Relaxed structures from a DFT study of an O vacancy in a stack of amorphous SiO2 between TaN(001) electrodes with 4.0 more O per nm²

They can include metastable forms and reference structures, such as a clean host or a free molecule. Learned potentials proposed many of the starting structures, and made any amorphous part.

A periodic cell (N65O103Si47Ta65, net moment 2 μB), relaxed in r2SCAN:
280
Lattice="11.2093 0 0 0 11.2093 0 0.1542 0.5646 28.8184" pbc="T T T"
Ta 10.77 2.922 0.026
Ta 9.905 7.298 0.037
N 0.891 7.598 0.036
N 0.012 0.734 0.061
N 8.617 2.366 0.055
N 1.714 3.249 0.052
N 6.014 4.192 0.067
N 10.284 5.069 0.14
N 3.367 5.963 0.089
N 7.705 6.822 0.1
Ta 7.207 8.951 0.107
Ta 9.108 0.216 0.227
Ta 2.23 1.045 0.192
N 8.183 4.708 1.623
Ta 5.192 8.597 2.03
Ta 4.17 1.707 2.143
N 6.424 2.019 2.099
N 4.038 3.915 2.091
N 1.128 5.3 2.079
N 5.518 6.374 2.124
Ta 9.557 9.492 2.134
Ta 2.611 10.263 2.06
N 10.827 2.868 2.188
Ta 1.893 3.264 2.226
Ta 3.242 5.947 2.232
N 9.914 7.269 2.21
N 3.042 8.108 2.192
Ta 6.785 10.927 2.183
N 8.839 0.452 2.281
Ta 11.056 0.618 2.265
N 1.99 1.121 2.343
Ta 8.568 2.65 2.287
Ta 6.198 4.244 2.288
Ta 10.187 5.022 2.305
Ta 7.753 6.665 2.32
Ta 0.962 7.499 2.263
N 7.438 8.828 2.262
N 0.537 9.72 2.285
N 4.677 10.771 2.281
N 4.442 1.537 4.316
Ta 6.501 2.217 4.275
Ta 10.619 2.961 4.287
Ta 3.797 3.67 4.261
Ta 1.322 5.588 4.264
Ta 5.722 6.348 4.286
Ta 9.835 7.038 4.329
N 5.044 8.413 4.251
N 2.578 10.245 4.324
N 6.932 11.218 4.332
Ta 9.154 0.223 4.442
N 0.081 0.911 4.403
N 1.587 3.412 4.445
Ta 8.18 4.641 4.412
N 3.549 5.864 4.429
N 0.691 7.739 4.42
N 9.411 9.237 4.37
N 8.597 2.408 4.531
Ta 7.196 8.984 4.48
Ta 0.335 9.907 4.532
Ta 4.79 10.563 4.502
Ta 2.249 1.293 4.571
N 5.949 4.254 4.564
N 7.756 6.825 4.62
Ta 2.907 7.997 4.551
N 10.387 5.021 4.677
Ta 4.133 1.678 6.509
N 6.341 1.953 6.482
N 3.876 3.869 6.549
Ta 5.315 8.636 6.498
Ta 2.45 10.177 6.546
Ta 6.815 10.969 6.522
N 8.913 0.446 6.558
Ta 11.117 0.594 6.568
Ta 1.833 3.225 6.626
N 8.201 4.616 6.585
Ta 3.298 6.033 6.608
N 9.999 7.211 6.636
Ta 1.023 7.565 6.575
Ta 9.474 9.491 6.6
N 2.009 1.063 6.72
N 10.778 2.827 6.739
N 1.271 5.398 6.674
N 5.59 6.391 6.684
N 3.181 8.175 6.694
N 7.468 8.795 6.674
N 4.604 10.741 6.656
Ta 8.482 2.549 6.78
Ta 5.987 4.186 6.805
N 0.389 9.635 6.774
Ta 10.411 4.99 6.941
Ta 7.847 6.671 6.87
N 4.306 1.656 8.649
Ta 6.523 2.236 8.645
N 3.418 5.926 8.746
N 5.179 8.534 8.674
N 2.532 10.249 8.725
N 6.838 11.174 8.678
Ta 9.019 0.185 8.757
N 11.188 0.71 8.766
N 1.802 3.334 8.846
Ta 8.296 4.656 8.807
Ta 9.857 7.155 8.791
N 0.887 7.575 8.764
Ta 2.939 8.105 8.824
N 9.472 9.273 8.785
Ta 4.806 10.63 8.785
Ta 2.18 1.241 8.874
N 8.699 2.452 8.923
Ta 4.075 3.849 8.879
Ta 7.29 8.973 8.885
Ta 10.788 2.961 9.042
Ta 5.636 6.362 8.968
Ta 0.402 9.824 8.952
N 6.205 4.325 9.069
Ta 1.187 5.369 9.083
N 7.726 6.828 9.091
N 10.298 5.088 9.285
O 8.76 11.325 10.63
O 3.171 8.32 10.691
O 4.64 10.838 10.689
O 2.476 1.132 10.75
O 4.214 3.727 10.815
O 5.208 6.678 10.84
O 7.065 9.038 10.762
O 0.226 9.524 10.838
O 11.017 2.468 10.996
O 1.47 5.492 11.034
O 9.535 7.706 11.445
Si 3.683 0.521 11.65
O 6.759 3.212 11.718
Si 4.202 7.614 11.721
O 9.174 3.919 11.761
Si 5.142 3.17 12.002
Si 10.519 8.956 12.037
O 7.556 5.769 12.167
Si 8.576 11.225 12.21
O 4.621 1.673 12.315
Si 10.072 2.66 12.281
Si 6.616 9.206 12.309
O 5.087 8.723 12.534
Si 7.793 4.201 12.554
Si 2.015 5.663 12.552
Si 8.493 7.017 12.592
O 9.019 1.471 12.708
O 3.209 6.775 12.681
O 9.633 10.11 12.714
O 7.087 10.73 12.692
O 2.981 10.849 12.807
O 7.542 8.178 13.161
O 5.206 4.12 13.308
O 2.686 4.366 13.252
O 0.137 8.325 13.261
O 0.839 5.928 13.633
O 9.483 6.499 13.747
O 10.55 3.02 13.823
O 8.121 3.951 14.142
Si 10.977 6.996 14.122
Si 2.349 0.303 14.158
Si 3.944 4.441 14.258
O 1.149 10.58 14.778
Si 9.374 3.226 14.959
O 4.404 5.746 15.109
O 3.588 0.319 15.225
O 3.717 3.235 15.304
O 8.726 1.886 15.636
O 10.944 7.23 15.71
O 6.131 2.222 15.817
O 10.032 4.005 16.246
Si 1.143 9.913 16.277
Si 4.79 2.856 16.452
Si 7.433 1.604 16.555
Si 4.79 5.752 16.697
O 10.789 9.6 16.725
O 8.558 7.905 16.791
O 7.158 11.225 16.765
Si 3.539 11.493 16.844
Si 10.184 8.072 16.878
O 6.005 6.804 16.965
O 5.238 4.249 17.163
O 2.017 10.995 17.197
O 4.04 1.75 17.375
O 3.362 6.019 17.418
O 4.621 10.428 17.383
Si 10.777 3.692 17.672
O 1.013 4.482 17.696
Si 7.207 7.645 17.693
O 10.909 2.048 17.829
Si 6.157 10.563 17.876
O 7.536 2.286 18.051
O 6.656 9.075 18.174
O 10.64 7.475 18.292
Si 2.28 5.293 18.381
O 1.925 1.872 18.999
O 9.915 4.189 18.97
O 7.628 6.857 19.033
Si 0.44 1.281 19.069
O 1.719 6.529 19.246
O 6.195 11.55 19.164
O 3.124 4.213 19.261
O 0.476 10.888 19.342
Si 7.135 1.636 19.49
Si 0.302 7.196 19.62
Si 2.722 2.834 19.998
O 8.5 1.106 20.187
O 3.947 1.885 20.435
O 0.525 8.541 20.446
O 10.999 1.788 20.455
O 6.335 2.639 20.521
Si 9.803 4.83 20.469
O 10.738 6.126 20.514
Si 7.819 6.782 20.63
Si 0.426 10.101 20.782
O 8.282 5.252 20.868
O 7.654 10.089 21.113
O 1.757 3.282 21.238
O 8.908 7.824 21.327
Si 8.772 11.243 21.368
Si 5.134 2.06 21.503
O 6.589 7.542 21.466
O 10.224 10.538 21.459
Si 0.267 2.77 21.62
O 10.343 3.903 21.672
O 1.678 10.353 21.812
Si 7.669 8.714 21.951
O 5.939 0.881 22.284
O 8.504 0.753 22.808
O 4.243 2.66 22.767
O 0.313 1.95 22.989
Si 2.245 10.261 23.341
Si 7.063 1.073 23.455
O 7.691 9.227 23.476
O 3.458 11.361 23.495
O 2.806 8.823 23.884
Si 3.698 1.701 24
O 7.084 2.567 24.095
O 0.958 10.526 24.272
Si 0.744 2.246 24.506
O 6.632 11.304 24.65
O 0.76 3.844 24.716
O 2.302 1.952 24.752
O 8.586 7.543 24.921
Si 8.385 9.138 24.942
O 5.734 4.614 25.021
O 3.959 6.667 24.97
O 5.112 9.1 24.984
Si 3.72 8.278 25.122
O 9.669 10.11 25.059
O 4.76 2.056 25.165
O 10.481 5.778 25.167
Si 6.054 3.037 25.27
O 11.001 1.285 25.422
Si 11.083 10.849 25.406
Si 5.961 10.274 25.684
Si 0.286 4.782 25.919
Si 4.826 5.642 25.897
Si 9.368 6.616 25.945
O 7.365 9.523 26.225
O 3.127 8.553 26.633
O 8.42 5.545 26.701
O 6.663 2.782 26.762
O 1.283 5.704 26.823
O 5.12 11.038 26.795
O 3.991 4.631 26.87
O 5.696 6.632 26.861
O 0.381 10.381 26.852
O 10.827 3.711 26.954
O 10.056 7.66 26.966
Ta 8.257 4.926 28.491
Ta 3.193 8.717 28.549
N 5.314 8.967 28.58
N 2.678 10.74 28.63
N 4.469 2.116 28.721
Ta 6.54 2.588 28.675
Ta 1.402 6.008 28.731
Ta 5.817 6.945 28.749
N 9.495 9.921 28.72
Ta 4.896 11.089 28.749
Ta 3.959 4.297 28.777
Ta 0.465 10.285 28.778
N 7.05 11.712 28.794

A periodic cell (N65O103Si47Ta65, net moment 2 μB), relaxed in r2SCAN:
280
Lattice="11.2093 0 0 0 11.2093 0 0.1542 0.5646 28.8184" pbc="T T T"
N 8.617 2.371 0.049
Ta 10.77 2.928 0.026
N 1.715 3.257 0.049
Ta 9.906 7.306 0.037
N 0.893 7.606 0.035
N 0.015 0.741 0.056
N 6.016 4.199 0.061
N 10.285 5.077 0.141
N 3.37 5.972 0.086
N 7.707 6.829 0.097
Ta 7.207 8.958 0.101
Ta 9.11 0.223 0.224
Ta 2.231 1.053 0.19
N 8.183 4.714 1.618
Ta 5.197 8.602 2.026
Ta 4.172 1.712 2.14
N 6.426 2.024 2.093
N 4.039 3.92 2.086
N 1.128 5.305 2.082
N 5.521 6.379 2.12
Ta 9.56 9.497 2.131
Ta 2.613 10.27 2.059
N 10.829 2.873 2.187
Ta 1.896 3.269 2.223
Ta 3.245 5.954 2.229
N 9.917 7.274 2.209
N 3.046 8.116 2.189
Ta 6.789 10.931 2.177
N 8.842 0.458 2.278
Ta 11.058 0.623 2.26
N 1.992 1.126 2.342
Ta 8.569 2.656 2.282
Ta 6.199 4.248 2.284
Ta 10.185 5.027 2.304
Ta 7.755 6.672 2.317
Ta 0.967 7.505 2.261
N 7.441 8.835 2.26
N 0.54 9.725 2.284
N 4.68 10.776 2.277
N 5.048 8.417 4.248
N 4.444 1.54 4.313
Ta 6.503 2.22 4.271
Ta 10.623 2.962 4.286
Ta 3.802 3.674 4.259
Ta 1.327 5.593 4.263
Ta 5.727 6.352 4.281
Ta 9.839 7.04 4.327
N 2.582 10.251 4.323
N 6.936 11.22 4.326
Ta 9.158 0.225 4.439
N 0.085 0.913 4.399
N 1.591 3.416 4.44
Ta 8.182 4.644 4.409
N 3.554 5.868 4.427
N 0.694 7.742 4.417
N 9.415 9.239 4.367
N 8.6 2.409 4.526
Ta 2.912 8.002 4.546
Ta 7.201 8.985 4.479
Ta 0.338 9.91 4.53
Ta 4.795 10.566 4.497
Ta 2.253 1.298 4.569
N 5.954 4.258 4.562
N 7.76 6.827 4.62
N 10.392 5.023 4.673
Ta 4.138 1.683 6.507
N 6.348 1.953 6.478
N 3.882 3.87 6.549
Ta 5.324 8.635 6.495
Ta 2.456 10.161 6.543
Ta 6.822 10.97 6.518
N 8.921 0.447 6.555
Ta 11.126 0.599 6.565
Ta 1.836 3.222 6.62
N 8.209 4.614 6.582
Ta 3.304 6.03 6.604
N 10.007 7.213 6.631
Ta 1.03 7.57 6.571
Ta 9.478 9.493 6.596
N 4.609 10.741 6.648
N 2.023 1.053 6.715
N 10.786 2.828 6.738
N 1.278 5.399 6.669
N 5.599 6.39 6.681
N 3.193 8.165 6.693
N 7.474 8.795 6.675
Ta 8.49 2.548 6.776
Ta 5.996 4.185 6.804
N 0.391 9.638 6.771
Ta 10.418 4.991 6.937
Ta 7.857 6.67 6.868
N 4.312 1.655 8.645
Ta 6.529 2.233 8.641
N 3.427 5.921 8.738
N 5.185 8.531 8.671
N 2.54 10.246 8.721
N 6.849 11.173 8.675
Ta 9.027 0.185 8.755
N 11.195 0.712 8.766
N 1.809 3.328 8.841
Ta 8.296 4.655 8.803
Ta 9.865 7.152 8.788
N 0.893 7.576 8.76
Ta 2.943 8.108 8.825
N 9.477 9.272 8.781
Ta 4.817 10.628 8.774
Ta 2.18 1.239 8.868
N 8.707 2.453 8.921
Ta 4.087 3.844 8.882
Ta 7.296 8.971 8.885
Ta 0.409 9.821 8.95
Ta 10.796 2.963 9.049
Ta 5.644 6.363 8.964
N 6.21 4.324 9.071
Ta 1.196 5.365 9.068
N 7.734 6.828 9.089
N 10.301 5.086 9.282
O 8.771 11.326 10.629
O 2.479 1.123 10.742
O 3.178 8.31 10.691
O 4.651 10.829 10.678
O 4.222 3.712 10.817
O 5.218 6.674 10.835
O 7.072 9.037 10.762
O 0.23 9.522 10.834
O 11.021 2.477 11.005
O 1.49 5.482 11.016
O 9.539 7.702 11.443
Si 3.683 0.5 11.637
O 6.759 3.203 11.726
Si 4.213 7.606 11.72
O 9.171 3.916 11.771
Si 5.142 3.148 12.009
Si 10.527 8.95 12.034
O 7.559 5.769 12.171
Si 8.587 11.221 12.209
O 4.616 1.65 12.315
Si 10.076 2.663 12.293
Si 6.625 9.204 12.309
Si 2.031 5.646 12.535
O 5.095 8.716 12.533
Si 7.789 4.2 12.559
Si 8.501 7.015 12.595
O 9.035 1.462 12.716
O 3.227 6.755 12.676
O 9.643 10.103 12.714
O 7.097 10.728 12.69
O 2.972 10.8 12.77
O 2.687 4.343 13.24
O 7.551 8.178 13.162
O 0.153 8.316 13.25
O 5.201 4.086 13.323
O 0.844 5.909 13.599
O 9.494 6.503 13.749
O 10.543 3.032 13.839
O 8.11 3.959 14.149
Si 11 6.984 14.108
Si 2.356 11.454 14.129
Si 3.93 4.398 14.264
O 1.124 10.559 14.751
Si 9.364 3.243 14.971
O 4.386 5.692 15.132
O 3.592 11.429 15.194
O 3.683 3.178 15.291
O 8.715 1.897 15.636
O 11.002 7.185 15.698
O 6.102 2.181 15.8
O 10.005 4.034 16.262
Si 0.606 10.719 16.307
Si 4.746 2.782 16.443
Si 7.415 1.588 16.537
Si 4.785 5.69 16.717
O 10.772 9.53 16.705
O 7.166 11.203 16.737
O 8.591 7.796 16.778
Si 3.526 11.378 16.812
Si 10.218 8.005 16.858
O 6.025 6.717 16.983
O 5.183 4.17 17.176
O 2.026 10.847 17.177
O 4.002 1.652 17.341
O 3.37 6.004 17.448
O 4.636 10.346 17.355
Si 10.742 3.749 17.698
O 0.996 4.507 17.719
Si 7.233 7.581 17.681
Si 6.171 10.515 17.84
O 10.836 2.112 17.889
O 7.508 2.268 18.033
O 6.697 9.033 18.116
O 10.68 7.428 18.278
Si 2.28 5.287 18.41
O 1.877 1.88 19.003
O 9.889 4.262 18.995
Si 0.378 1.327 19.106
O 7.638 6.843 19.055
O 6.194 11.504 19.131
O 3.114 4.189 19.277
O 1.739 6.517 19.296
O 0.412 10.928 19.333
Si 7.111 1.604 19.465
Si 0.317 7.2 19.628
Si 2.701 2.812 20.01
O 8.484 1.096 20.165
O 3.914 1.841 20.437
O 0.525 8.571 20.412
O 10.962 1.808 20.506
O 6.302 2.604 20.491
Si 9.801 4.873 20.507
O 10.738 6.168 20.556
Si 7.808 6.797 20.654
Si 0.403 10.121 20.77
O 8.279 5.275 20.923
O 7.626 10.103 21.122
O 1.753 3.266 21.262
O 8.892 7.848 21.343
Si 8.754 11.251 21.363
Si 5.112 2.039 21.493
O 6.573 7.557 21.48
O 10.201 10.536 21.46
Si 0.256 2.791 21.658
O 10.354 3.943 21.701
O 1.655 10.375 21.801
Si 7.65 8.732 21.965
O 5.925 0.88 22.293
O 8.494 0.774 22.796
O 4.233 2.667 22.751
O 0.285 1.969 23.025
Si 2.229 10.276 23.33
Si 7.056 1.087 23.454
O 7.677 9.247 23.488
O 3.445 11.375 23.477
O 2.795 8.841 23.878
Si 3.692 1.71 23.99
O 7.079 2.584 24.086
O 0.944 10.543 24.265
Si 0.744 2.259 24.533
O 0.78 3.858 24.735
O 6.64 11.325 24.66
O 2.303 1.954 24.756
O 8.591 7.56 24.919
Si 8.382 9.153 24.949
O 5.728 4.628 25.016
O 3.958 6.685 24.965
O 5.105 9.123 24.975
Si 3.714 8.296 25.113
O 9.662 10.13 25.067
O 4.758 2.067 25.151
O 10.483 5.789 25.165
Si 6.05 3.051 25.263
Si 11.082 10.858 25.413
O 11.008 1.295 25.454
Si 5.958 10.289 25.683
Si 0.289 4.801 25.926
Si 4.822 5.657 25.892
Si 9.37 6.628 25.942
O 7.357 9.531 26.23
O 3.126 8.566 26.628
O 8.421 5.558 26.697
O 6.657 2.793 26.755
O 1.283 5.724 26.829
O 5.114 11.052 26.793
O 3.988 4.645 26.865
O 5.695 6.643 26.857
O 0.387 10.374 26.851
O 10.823 3.729 26.955
O 10.058 7.669 26.965
Ta 8.26 4.933 28.485
Ta 3.195 8.724 28.543
N 5.314 8.976 28.575
N 2.68 10.746 28.631
N 4.47 2.125 28.718
Ta 6.541 2.595 28.669
Ta 1.405 6.021 28.738
Ta 5.817 6.953 28.746
N 9.496 9.929 28.717
Ta 4.897 11.098 28.747
Ta 3.96 4.305 28.771
Ta 0.467 10.29 28.777
N 7.051 11.719 28.789

A periodic cell (N65O103Si47Ta65), relaxed in HSE06:
280
Lattice="11.2093 0 0 0 11.2093 0 0.1542 0.5646 28.8184" pbc="T T T"
N 6.897 11.134 0.046
N 0.006 0.726 0.103
N 8.613 2.354 0.068
Ta 10.76 2.935 0.059
N 1.712 3.249 0.08
N 6.016 4.184 0.083
N 3.371 5.964 0.112
N 7.703 6.822 0.112
Ta 9.893 7.29 0.062
N 0.891 7.602 0.07
Ta 7.214 8.941 0.127
Ta 2.234 1.045 0.223
N 10.277 5.069 0.158
Ta 9.121 0.204 0.251
N 8.175 4.715 1.623
Ta 5.181 8.593 2.028
N 6.416 2.019 2.13
N 4.03 3.898 2.101
N 1.12 5.295 2.109
N 5.519 6.366 2.145
Ta 9.565 9.477 2.141
Ta 2.575 10.294 2.094
Ta 4.156 1.685 2.152
N 10.817 2.863 2.206
Ta 1.89 3.252 2.242
Ta 3.24 5.948 2.245
N 9.923 7.255 2.236
N 3.036 8.116 2.205
N 7.428 8.821 2.246
Ta 6.783 10.912 2.248
N 8.837 0.447 2.277
Ta 11.05 0.622 2.29
Ta 8.557 2.653 2.294
Ta 6.201 4.238 2.298
Ta 10.172 5.006 2.319
Ta 7.752 6.66 2.336
Ta 0.982 7.487 2.276
N 0.53 9.723 2.292
N 4.668 10.756 2.276
N 1.978 1.134 2.375
N 4.431 1.545 4.322
Ta 6.502 2.214 4.298
Ta 10.619 2.976 4.291
Ta 3.797 3.67 4.259
Ta 1.332 5.581 4.264
Ta 5.709 6.35 4.292
N 5.052 8.427 4.257
N 2.559 10.248 4.343
Ta 9.155 0.217 4.402
N 0.065 0.916 4.416
Ta 8.172 4.647 4.436
N 3.547 5.864 4.439
Ta 9.808 7.037 4.352
N 0.693 7.728 4.41
N 9.41 9.238 4.376
N 6.932 11.217 4.354
N 8.603 2.405 4.516
N 1.592 3.405 4.452
Ta 7.2 8.978 4.455
Ta 0.32 9.905 4.531
Ta 4.774 10.581 4.509
Ta 2.238 1.289 4.586
N 5.943 4.254 4.551
N 7.732 6.824 4.613
Ta 2.922 8.008 4.555
N 10.391 5.034 4.656
N 8.914 0.419 6.534
Ta 4.114 1.668 6.504
N 6.319 1.934 6.468
N 3.875 3.851 6.548
Ta 5.327 8.641 6.495
Ta 6.769 10.966 6.498
Ta 11.149 0.588 6.553
Ta 1.827 3.205 6.621
N 8.236 4.599 6.601
Ta 3.3 6.024 6.602
N 9.996 7.191 6.623
Ta 1.031 7.56 6.554
N 7.484 8.806 6.634
Ta 9.486 9.496 6.611
Ta 2.456 10.146 6.559
N 2.023 1.04 6.722
Ta 8.462 2.508 6.745
N 10.777 2.821 6.74
N 1.29 5.395 6.663
N 5.588 6.384 6.669
N 3.186 8.155 6.688
N 0.402 9.618 6.74
N 4.582 10.728 6.67
Ta 6.008 4.159 6.784
Ta 10.444 4.984 6.923
Ta 7.83 6.668 6.852
N 4.309 1.656 8.636
Ta 6.535 2.209 8.606
N 6.844 11.146 8.63
N 3.429 5.904 8.729
N 0.894 7.58 8.727
N 5.173 8.536 8.673
N 2.512 10.235 8.709
Ta 9.073 11.373 8.728
N 11.201 0.726 8.752
N 1.788 3.325 8.834
Ta 8.264 4.681 8.772
Ta 9.862 7.141 8.761
Ta 2.949 8.096 8.801
Ta 7.284 8.937 8.848
N 9.444 9.244 8.79
Ta 4.795 10.623 8.784
Ta 2.192 1.259 8.857
N 8.689 2.47 8.873
Ta 4.095 3.85 8.861
Ta 5.639 6.392 8.936
Ta 0.323 9.833 8.912
Ta 10.764 2.973 9.026
N 6.198 4.326 9.037
Ta 1.173 5.364 9.043
N 7.734 6.824 9.083
N 10.274 5.081 9.249
O 8.732 11.34 10.588
O 2.474 1.145 10.733
O 3.182 8.306 10.661
O 7.06 9.035 10.726
O 4.639 10.882 10.666
O 4.245 3.697 10.781
O 5.22 6.672 10.807
O 0.201 9.514 10.792
O 10.986 2.464 10.97
O 1.445 5.511 11.002
O 9.517 7.686 11.428
Si 3.671 0.547 11.647
O 6.767 3.204 11.745
Si 4.209 7.596 11.687
O 9.183 3.914 11.79
Si 5.149 3.168 11.999
Si 10.498 8.946 11.987
O 7.565 5.753 12.201
Si 8.559 11.215 12.165
O 4.609 1.682 12.325
Si 10.064 2.635 12.275
Si 6.62 9.194 12.27
Si 1.996 5.675 12.515
O 5.088 8.712 12.498
Si 7.803 4.186 12.579
O 3.214 6.762 12.642
Si 8.496 7.011 12.596
O 9.004 1.45 12.681
O 9.613 10.096 12.665
O 7.076 10.717 12.656
O 2.968 10.836 12.742
O 7.533 8.173 13.135
O 2.657 4.37 13.203
O 0.144 8.323 13.187
O 5.182 4.153 13.273
O 0.847 5.955 13.621
O 10.544 2.949 13.826
O 9.493 6.531 13.756
Si 10.992 7.035 14.102
O 8.133 3.92 14.16
Si 3.908 4.437 14.215
Si 2.806 10.228 14.221
O 1.239 10.329 14.688
Si 9.37 3.161 14.963
O 4.357 5.719 15.104
O 3.684 3.192 15.21
O 3.692 11.177 15.213
O 8.689 1.834 15.64
O 10.973 7.327 15.678
O 6.112 2.237 15.77
Si 0.574 10.795 16.101
O 10.046 3.941 16.238
Si 4.733 2.811 16.37
Si 7.369 1.571 16.534
O 10.679 9.706 16.637
Si 4.768 5.713 16.684
O 6.993 11.212 16.736
O 8.556 7.901 16.768
Si 10.178 8.163 16.822
Si 3.47 11.387 16.807
O 6.021 6.724 16.953
O 5.142 4.188 17.133
O 1.9 11.039 17.087
O 3.973 1.672 17.226
O 3.361 6.029 17.422
O 4.483 10.387 17.567
Si 10.784 3.688 17.672
O 1.008 4.499 17.703
Si 7.2 7.626 17.659
O 10.93 2.055 17.88
Si 6.062 10.533 17.9
O 7.505 2.231 18.032
O 6.593 9.043 18.104
O 10.68 7.643 18.245
Si 2.266 5.326 18.384
O 9.893 4.197 18.941
O 1.943 1.924 19.042
O 7.633 6.896 19.027
Si 0.468 1.321 19.131
O 1.704 6.584 19.208
O 6.199 11.507 19.19
O 3.091 4.277 19.312
O 0.525 10.933 19.393
Si 7.143 1.593 19.483
Si 0.297 7.273 19.57
Si 2.732 2.887 20.044
O 8.517 1.077 20.17
O 3.978 1.95 20.431
Si 9.793 4.872 20.419
O 10.688 6.19 20.401
O 11.008 1.833 20.5
O 6.375 2.614 20.517
O 0.539 8.566 20.467
Si 7.812 6.799 20.621
O 8.27 5.266 20.837
Si 0.45 10.12 20.815
O 7.669 10.087 21.138
O 1.782 3.289 21.305
O 8.901 7.818 21.344
Si 8.785 11.243 21.377
Si 5.165 2.07 21.502
O 6.588 7.555 21.466
O 10.24 10.552 21.475
O 10.382 4.001 21.637
Si 0.267 2.835 21.65
O 1.692 10.35 21.855
Si 7.674 8.711 21.969
O 5.953 0.888 22.293
O 8.507 0.767 22.806
O 4.279 2.659 22.77
O 0.231 2.047 23.034
Si 2.275 10.254 23.375
Si 7.072 1.073 23.465
O 7.71 9.215 23.494
O 3.498 11.344 23.504
O 2.826 8.818 23.926
Si 3.725 1.69 23.986
O 7.092 2.555 24.133
O 0.998 10.533 24.313
Si 0.755 2.272 24.528
O 6.639 11.291 24.645
O 2.311 1.942 24.686
O 0.83 3.856 24.8
O 8.641 7.554 24.933
Si 8.423 9.143 24.948
O 3.973 6.658 25.005
O 5.132 9.087 25.021
O 5.736 4.597 25.061
O 9.701 10.123 25.062
O 4.76 2.045 25.173
O 10.504 5.769 25.204
Si 3.74 8.268 25.159
Si 6.055 3.02 25.303
O 11.04 1.293 25.449
Si 11.113 10.859 25.431
Si 5.991 10.264 25.693
Si 4.832 5.629 25.932
Si 0.308 4.791 25.976
Si 9.391 6.617 25.968
O 7.4 9.527 26.224
O 8.43 5.558 26.722
O 3.154 8.545 26.672
O 6.651 2.765 26.8
O 5.171 11.034 26.817
O 3.992 4.625 26.905
O 1.285 5.718 26.884
O 5.697 6.612 26.899
O 0.383 10.393 26.885
O 10.83 3.716 26.992
O 10.069 7.654 27
Ta 8.273 4.923 28.503
Ta 3.236 8.717 28.58
N 5.351 8.954 28.577
N 4.47 2.105 28.749
Ta 6.538 2.601 28.714
N 9.491 9.918 28.733
N 2.704 10.73 28.691
Ta 3.962 4.29 28.803
Ta 1.404 6.022 28.786
Ta 5.813 6.931 28.782
Ta 0.453 10.262 28.808
Ta 4.917 11.055 28.76
